Hf5Cr2N3 (R-3m)

Hf5Cr2N3 was derived from Hf5Al2N3 (R-3m; itself a constructed crystal) by replacing Al by Cr.

Method
The DFT code relaxed the cell in r2SCAN, with the DFT code's soft PAW datasets, plane waves to 500 eV, Gaussian smearing of 0.1 eV. A copy was also relaxed with PBEsol and the machine-learned potential PET-OMat-S.

Computing times, on virtual CPUs of a shared AMD EPYC server
Method | k-points | One run
r2SCAN | 12×12×12 | 1.9 min on 8 CPUs
PBEsol | 12×12×12 | 1.9 min on 4 CPUs
r2SCAN (second run) | 12×12×12 | 2.3 min on 4 CPUs
PET-OMat-S | n/a | under 1 s on 1 CPU
PBEsol+DMFT (w2dynamics) | 12×12×12 | not given
One run is the wall time to compute the 10-atom cell from scratch, at fixed geometry with those k-points, plus any analysis of its bands, orbitals and charges, which differs between methods. DMFT's k-points and times are for primitive cells, which can have fewer atoms, and one run covers its bands and all the iterations of its loop.

r2SCAN tends to overstate a metal's moments. The density of states is a broadened average over interpolated bands, and can be 20% or more from the value at the Fermi level itself. Bulk Hf5Cr2N3 was computed with parallel spins. At its relaxed geometry under PBEsol, the lower of two antiparallel starts ends within 15 meV per magnetic atom, so the true order is left open. That test may not hold for r2SCAN, which finds much larger moments.

Structure
data_Hf5Cr2N3
_symmetry_space_group_name_H-M 'R-3m'
_symmetry_Int_Tables_number 166
_cell_length_a 3.167
_cell_length_b 3.167
_cell_length_c 50.739
_cell_angle_alpha 90
_cell_angle_beta 90
_cell_angle_gamma 120
loop_
_atom_site_label
_atom_site_fract_x
_atom_site_fract_y
_atom_site_fract_z
N1 0 0 0.5
N2 0 0 0.3586
Cr1 0 0 0.0961
Hf1 0 0 0
Hf2 0 0 0.1927
Hf3 0 0 0.2807

Properties
Property | r2SCAN | PBEsol | PET-OMat-S
Formation energy (eV/atom) | −1.012 | −0.931 | −0.920
Spin moment per atom (μB) | 0.51 | 0.38 | n/a
Volume per atom (Å³) | 14.69 | 14.01 | 14.73
Bulk modulus (GPa) | n/a | n/a | 152
Density of states at E_F (states/eV per atom) | 0.46 | 0.51 | n/a

It has no band gap in r2SCAN, and the states at the Fermi level are mainly Hf d and Cr d. Dynamical mean-field theory (PBEsol+DMFT in w2dynamics; U = 5.7 eV and J = 0.7 eV on Cr d; a static U of 6 eV on N p) describes the paramagnet at 600 K. Such results depend on U and J, and some true Mott insulators stay metals. The paramagnet is a bad metal, in which d electrons of Cr scatter too strongly to form quasiparticles, so it has no mass enhancement. It has unscreened d moments of up to 3.6 μB.

Stability
At 0 K, PET-OMat-S finds no imaginary vibration in a supercell of 40 atoms.